Relaxed structures from a DFT study of interstitial O in amorphous InGaZnO4 (cooled at 3 K/ps)

They can include metastable forms and reference structures, such as a clean host or a free molecule. Learned potentials proposed many of the starting structures, and made any amorphous part.

A periodic cell (Ga24In24O97Zn24, charge -1, net moment 1 μB), relaxed in HSE06:
169
Lattice="12.8984 0 0 0 12.8984 0 0 0 12.8984" pbc="T T T"
Zn 3.42 6.626 0.243
O 9.696 11.995 0.15
O 1.462 2.926 0.268
O 7.701 4.286 0.349
O 7.85 9.37 0.335
O 11.383 1.417 0.359
O 4.664 2.213 0.43
Zn 7.971 6.359 0.424
O 12.681 7.144 0.361
Ga 7.884 12.253 0.427
O 11.561 4.07 0.587
O 5.88 12.218 0.645
Ga 10.956 7.74 0.801
O 7.803 1.143 1
O 9.743 6.453 1.018
Zn 5.863 4.777 1.321
O 4.971 9.556 1.344
Ga 0.911 12.247 1.349
O 3.924 5.066 1.545
Zn 10.616 0.074 1.611
In 12.754 2.468 1.556
In 3.117 3.119 1.646
O 6.474 6.671 1.603
O 2.673 7.692 1.697
O 12.093 11.658 1.68
In 8.4 2.892 1.845
In 5.806 1.129 1.874
O 0.951 5.199 1.856
Zn 8.838 9.527 2.029
O 7.807 11.156 2.034
O 2.366 11.367 1.992
Zn 10.783 5.104 2.08
O 10.695 9.017 2.13
Zn 3.16 9.548 2.106
In 0.693 7.297 2.332
Ga 6 10.722 2.255
O 0.863 0.861 2.441
O 6.473 3.183 2.644
O 3.967 1.555 2.897
Zn 3.447 6.364 2.994
O 11.665 6.606 3.045
O 10.102 1.338 3.1
O 9.431 4.109 3.079
Zn 3.32 12.576 3.107
O 0.509 9.158 3.244
O 5.239 12.128 3.191
O 12.18 3.507 3.277
In 11.753 10.434 3.31
In 6.665 7.564 3.421
O 2.085 3.317 3.514
Ga 0.794 4.604 3.65
O 8.727 8.399 3.735
O 7.107 0.976 3.894
O 6.205 9.55 3.857
Ga 10.465 7.611 3.981
O 1.724 6.263 4.058
Zn 8.867 0.134 4.201
O 3.268 9.605 4.152
O 10.111 11.46 4.222
Zn 0.714 0.313 4.285
Ga 11.054 2.445 4.269
O 4.732 6.927 4.26
Ga 6.337 2.628 4.503
O 7.124 5.939 4.644
In 3.357 2.295 4.827
O 4.875 3.798 4.772
Ga 6.027 12.555 4.841
In 8.761 4.796 4.942
O 12.883 11.443 4.903
O 2.565 0.187 4.973
In 1.424 9.771 4.989
O 11.033 9.019 5.144
Ga 4.827 9.681 5.077
Ga 5.407 5.502 5.173
O 12.323 1.419 5.289
In 8.954 9.98 5.289
O 10.126 6.35 5.37
O 7.567 11.642 5.45
O 5.26 1.271 5.651
O 10.368 3.483 5.656
O 0.242 4.841 5.671
O 7.493 3.296 5.796
Ga 1.354 6.379 5.847
O 4.849 11.423 5.791
O 9.493 0.637 6.123
In 11.306 12.406 6.065
O 0.669 8.081 6.168
Zn 0.515 2.797 6.377
Zn 11.326 5.091 6.374
Ga 3.271 12.112 6.409
O 2.416 2.909 6.548
Zn 9.113 2.387 6.702
O 8.028 8.699 6.657
O 5.118 8.856 6.688
Ga 11.929 8.751 6.768
O 2.221 10.626 6.784
Zn 9.076 7.159 6.945
O 5.322 5.542 7.008
O 2.747 6.177 6.956
O 10.024 10.935 7.092
In 8.211 12.247 7.348
O 8.537 5.405 7.426
Ga 5.226 1.308 7.549
O 3.746 0.238 7.85
In 6.783 4.227 7.776
In 3.358 4.267 7.819
In 4.307 7.287 7.788
O 10.806 7.761 7.78
Ga 6.639 9.118 7.777
O 12.046 12.603 8.028
O 12.551 2.608 8.097
O 5.059 3.041 8.11
O 12.657 9.809 8.139
O 6.841 0.736 8.157
O 8.533 2.942 8.412
O 11.399 5.11 8.399
Ga 1.607 9.91 8.373
O 7.101 10.725 8.522
O 1.532 4.705 8.88
O 5.963 7.878 8.969
O 2.664 8.393 9.007
In 11.002 11.045 9.004
Ga 12.558 1.071 9.103
Ga 12.776 4.058 9.166
Ga 11.381 6.827 9.237
In 9.243 4.752 9.344
O 9.075 12.577 9.332
O 3.974 5.766 9.469
Zn 2.944 12.859 9.58
O 2.279 10.971 9.741
In 8.065 1.474 9.818
In 1.944 6.504 9.787
O 7.151 4.932 9.881
O 1.274 0.877 9.95
Ga 8.037 11.144 10.044
O 0.025 7.266 10.063
O 9.897 6.522 10.233
O 9.415 9.972 10.28
O 11.378 1.387 10.481
In 5.87 6.553 10.594
O 3.312 2.731 10.839
In 3.355 9.299 10.919
O 11.899 11.28 10.908
O 4.331 0.141 11.017
O 6.509 2.213 11.011
O 9.045 3.256 10.978
O 12.444 4.135 10.954
Zn 9.125 8.113 11.07
Zn 3.688 4.547 11.168
O 5.157 10.144 11.309
Zn 0.981 11.208 11.252
O 7.298 12.078 11.42
Ga 4.758 1.87 11.534
Ga 7.097 3.905 11.524
Zn 1.71 1.782 11.592
O 7.419 7.455 11.75
Zn 12.852 8.362 11.701
In 10.905 2.955 11.813
O 2.182 5.755 11.782
O 4.408 7.639 11.794
Ga 5.45 11.834 11.795
Zn 11.9 0.122 11.864
O 5.46 4.878 11.93
O 1.521 9.433 11.871
O 10.849 8.679 12.102
Zn 10.401 10.542 12.07
O 0.965 12.753 12.472
In 0.429 5.048 12.732
Zn 5.935 8.749 12.736

A periodic cell (Ga24In24O97Zn24, charge -2), relaxed in r2SCAN:
169
Lattice="12.8984 0 0 0 12.8984 0 0 0 12.8984" pbc="T T T"
O 1.399 2.91 0.281
Zn 3.443 6.593 0.263
O 11.263 1.395 0.43
O 4.635 2.141 0.441
O 7.708 4.33 0.355
Zn 7.937 6.372 0.42
O 12.652 7.147 0.369
Ga 8.068 12.445 0.354
O 11.5 4.083 0.609
O 6.158 12.134 0.61
O 7.788 1.345 0.775
Ga 10.92 7.776 0.825
O 9.7 6.488 1.018
O 4.576 9.72 1.061
O 7.267 9.607 1.173
Zn 5.856 4.75 1.338
Ga 0.848 12.314 1.344
O 6.382 6.683 1.545
In 12.652 2.471 1.588
O 3.907 5.024 1.566
Zn 10.472 12.873 1.637
In 3.083 3.064 1.656
O 2.653 7.636 1.704
O 12.039 11.698 1.663
In 5.867 1.113 1.851
In 8.472 2.925 1.879
O 0.902 5.16 1.88
O 10.67 9.171 2.007
Ga 5.878 10.567 2.018
Zn 10.745 5.149 2.086
Zn 2.958 9.549 2.088
Zn 8.893 9.889 2.078
O 2.249 11.403 2.064
O 8.735 11.888 2.088
In 0.68 7.258 2.338
O 0.844 0.914 2.453
O 6.493 3.199 2.633
O 4 1.52 2.916
Zn 3.472 6.359 3.008
O 11.607 6.686 3.008
O 5.294 12.056 3.043
O 10.046 1.464 3.105
O 9.388 4.242 3.115
Zn 3.358 12.545 3.089
O 0.545 9.146 3.216
O 12.142 3.539 3.33
In 6.764 7.601 3.336
In 11.797 10.432 3.293
O 2.089 3.284 3.547
Ga 0.798 4.566 3.68
O 6.122 9.543 3.715
O 7.078 0.964 3.815
O 8.788 8.465 3.77
Zn 8.856 0.005 3.962
O 1.728 6.233 4.07
Ga 10.45 7.595 4.067
O 3.233 9.562 4.123
O 4.759 6.96 4.248
Zn 0.755 0.308 4.277
Ga 11.035 2.444 4.327
O 10.24 11.46 4.327
Ga 6.341 2.622 4.483
O 7.151 5.976 4.616
Ga 6.039 12.495 4.735
In 3.384 2.271 4.849
O 4.888 3.809 4.778
O 0.058 11.44 4.895
O 2.595 0.166 4.976
In 8.756 4.804 5.029
Ga 4.815 9.613 5.009
In 1.42 9.755 5.016
Ga 5.434 5.53 5.16
O 11.105 8.995 5.176
O 12.347 1.415 5.291
In 9.036 9.964 5.346
O 10.168 6.345 5.445
O 7.59 11.601 5.351
O 5.284 1.232 5.626
O 10.366 3.475 5.727
O 0.26 4.809 5.707
O 4.854 11.387 5.693
O 7.482 3.265 5.809
Ga 1.37 6.349 5.865
In 11.32 12.412 6.036
O 9.489 0.637 6.053
O 0.694 8.046 6.199
Zn 0.526 2.758 6.395
Zn 11.355 5.057 6.421
Ga 3.304 12.072 6.399
O 2.421 2.871 6.579
O 5.131 8.837 6.65
Zn 9.088 2.337 6.726
O 8.05 8.658 6.666
Ga 11.964 8.721 6.818
O 2.272 10.586 6.813
O 5.355 5.54 7.006
O 2.776 6.152 6.958
Zn 9.095 7.139 7.024
O 10.043 10.904 7.085
In 8.219 12.266 7.261
O 8.548 5.366 7.423
Ga 5.244 1.276 7.523
In 3.358 4.25 7.845
In 6.773 4.194 7.808
In 4.322 7.282 7.799
Ga 6.644 9.11 7.751
O 3.785 0.184 7.854
O 10.807 7.776 7.851
O 12.085 12.599 7.999
O 6.851 0.71 8.145
O 12.55 2.593 8.115
O 5.048 3.002 8.114
O 12.702 9.798 8.158
O 8.509 2.881 8.44
O 11.402 5.098 8.43
Ga 1.652 9.896 8.417
O 7.086 10.747 8.431
O 1.527 4.718 8.899
O 5.997 7.868 8.959
In 11.007 11.052 8.974
Ga 12.568 1.043 9.122
O 2.707 8.392 9.052
Ga 12.785 4.038 9.193
O 9.147 12.531 9.232
Ga 11.384 6.809 9.294
In 9.258 4.678 9.356
O 3.996 5.738 9.486
Zn 2.975 12.849 9.591
In 1.972 6.518 9.832
O 2.319 10.97 9.785
O 1.304 0.862 9.934
In 8.032 1.369 9.878
O 7.163 4.938 9.904
Ga 8.037 11.148 9.955
O 0.031 7.258 10.11
O 9.34 9.902 10.236
O 9.876 6.469 10.253
O 11.383 1.358 10.499
In 5.881 6.562 10.615
O 3.261 2.707 10.864
O 11.933 11.215 10.854
O 6.438 2.242 10.963
O 9.006 3.196 11.002
O 12.411 4.114 10.974
Zn 9.083 8.065 11.023
In 3.413 9.358 11.032
O 4.319 0.086 11.081
Zn 3.688 4.515 11.194
O 5.315 10.126 11.219
O 7.316 12.286 11.207
Zn 0.979 11.247 11.257
Ga 4.723 1.844 11.534
Ga 7.093 3.884 11.548
Zn 1.637 1.734 11.622
Zn 12.87 8.381 11.731
In 10.869 2.913 11.845
O 2.185 5.728 11.812
O 7.388 7.546 11.797
O 4.402 7.624 11.81
Ga 5.561 11.817 11.758
Zn 11.658 0.028 11.907
O 1.525 9.469 11.923
O 5.447 4.872 11.956
Zn 10.405 10.455 11.964
O 10.819 8.622 12.053
O 9.768 12.113 12.542
O 0.873 12.793 12.461
In 0.406 5.03 12.741
Zn 5.936 8.693 12.832

A periodic cell (Ga24In24O97Zn24, charge -2), relaxed in HSE06:
169
Lattice="12.8984 0 0 0 12.8984 0 0 0 12.8984" pbc="T T T"
O 1.412 2.904 0.3
O 7.697 4.328 0.339
Zn 3.422 6.606 0.256
O 11.264 1.415 0.429
O 4.65 2.137 0.449
Zn 7.93 6.384 0.417
O 12.648 7.153 0.379
Ga 8.064 12.435 0.367
O 11.518 4.082 0.595
O 6.149 12.146 0.624
O 7.79 1.334 0.801
Ga 10.921 7.791 0.834
O 9.706 6.496 0.976
O 4.577 9.716 1.081
O 7.265 9.632 1.163
Zn 5.854 4.757 1.343
Ga 0.841 12.311 1.361
In 12.658 2.468 1.579
In 3.1 3.061 1.65
O 3.902 5.019 1.55
O 6.412 6.666 1.582
Zn 10.473 12.88 1.639
O 2.632 7.634 1.709
O 12.038 11.698 1.691
In 5.871 1.107 1.859
In 8.447 2.936 1.856
O 0.887 5.175 1.879
Zn 10.737 5.163 2.048
O 10.657 9.168 2.03
Ga 5.876 10.56 2.029
Zn 2.961 9.546 2.101
Zn 8.877 9.893 2.107
O 2.24 11.404 2.08
O 8.734 11.888 2.1
In 0.664 7.261 2.346
O 0.828 0.912 2.461
O 6.495 3.192 2.636
O 4.006 1.519 2.911
Zn 3.456 6.349 3.001
O 11.583 6.7 2.993
O 10.059 1.447 3.125
O 9.388 4.235 3.074
O 5.299 12.048 3.055
Zn 3.365 12.543 3.095
O 0.521 9.136 3.239
O 12.165 3.514 3.327
In 11.787 10.432 3.304
In 6.752 7.593 3.361
O 2.115 3.298 3.533
Ga 0.805 4.557 3.667
O 6.106 9.525 3.72
O 7.071 0.959 3.821
O 8.774 8.476 3.79
Zn 8.86 0.003 3.966
O 1.713 6.225 4.066
Ga 10.439 7.606 4.066
O 3.224 9.554 4.143
O 4.763 6.926 4.234
Zn 0.749 0.3 4.287
Ga 11.056 2.428 4.325
O 10.237 11.446 4.352
Ga 6.345 2.612 4.483
O 7.16 5.978 4.633
Ga 6.041 12.492 4.742
In 3.391 2.276 4.835
O 4.899 3.799 4.777
O 0.045 11.433 4.905
O 2.595 0.177 4.978
In 8.763 4.793 4.979
Ga 4.808 9.621 5.018
In 1.412 9.759 5.016
Ga 5.444 5.516 5.158
O 11.092 8.985 5.195
O 12.349 1.408 5.308
O 10.151 6.331 5.421
In 9.038 9.966 5.372
O 7.587 11.599 5.372
O 5.284 1.231 5.625
O 10.362 3.475 5.698
O 0.255 4.813 5.71
O 4.845 11.39 5.693
O 7.489 3.281 5.789
Ga 1.371 6.345 5.859
In 11.31 12.413 6.047
O 9.486 0.632 6.08
O 0.703 8.045 6.19
Zn 0.54 2.764 6.404
Zn 11.342 5.052 6.418
Ga 3.301 12.081 6.397
O 2.441 2.889 6.558
Zn 9.084 2.352 6.71
O 8.058 8.665 6.689
O 5.132 8.836 6.652
Ga 11.976 8.706 6.816
O 2.263 10.598 6.807
O 2.786 6.155 6.939
O 5.359 5.544 7
Zn 9.097 7.13 7.006
O 10.034 10.918 7.105
In 8.213 12.271 7.272
O 8.551 5.365 7.435
Ga 5.24 1.29 7.516
O 3.785 0.194 7.846
In 6.779 4.209 7.796
In 3.364 4.263 7.824
In 4.323 7.279 7.792
O 10.835 7.733 7.827
Ga 6.641 9.111 7.758
O 12.075 12.603 8.004
O 6.838 0.711 8.142
O 12.595 2.583 8.133
O 5.054 3.019 8.093
O 12.702 9.793 8.15
O 8.493 2.894 8.43
O 11.401 5.071 8.438
Ga 1.653 9.895 8.406
O 7.093 10.743 8.443
O 1.532 4.726 8.882
O 5.98 7.868 8.957
O 2.696 8.383 9.042
In 11.016 11.053 8.968
Ga 12.588 1.033 9.131
Ga 12.799 4.036 9.198
O 9.123 12.561 9.243
Ga 11.388 6.784 9.285
In 9.245 4.686 9.356
O 3.985 5.743 9.471
Zn 2.995 12.836 9.591
In 8.021 1.395 9.85
In 1.969 6.513 9.822
O 2.323 10.959 9.774
O 7.158 4.945 9.899
O 1.315 0.832 9.95
Ga 8.046 11.16 9.958
O 0.031 7.24 10.101
O 9.875 6.474 10.235
O 9.352 9.918 10.228
O 11.415 1.37 10.507
In 5.876 6.571 10.615
O 11.931 11.231 10.837
O 3.274 2.699 10.888
O 6.454 2.241 10.968
O 9.031 3.212 10.984
O 12.437 4.112 10.978
Zn 9.095 8.066 11.026
In 3.396 9.346 11.011
O 4.338 0.091 11.086
Zn 3.684 4.518 11.175
O 5.273 10.133 11.239
Zn 0.977 11.25 11.249
O 7.319 12.244 11.241
Ga 4.739 1.842 11.546
Ga 7.085 3.897 11.534
Zn 1.652 1.72 11.636
Zn 12.866 8.361 11.726
In 10.886 2.922 11.832
O 2.175 5.73 11.801
O 4.391 7.628 11.797
O 7.381 7.555 11.786
Ga 5.56 11.814 11.775
Zn 11.655 0.038 11.914
O 5.444 4.881 11.931
O 1.519 9.462 11.891
Zn 10.412 10.47 11.943
O 10.817 8.635 12.066
O 0.868 12.779 12.479
O 9.773 12.116 12.568
In 0.412 5.033 12.747
Zn 5.929 8.736 12.803
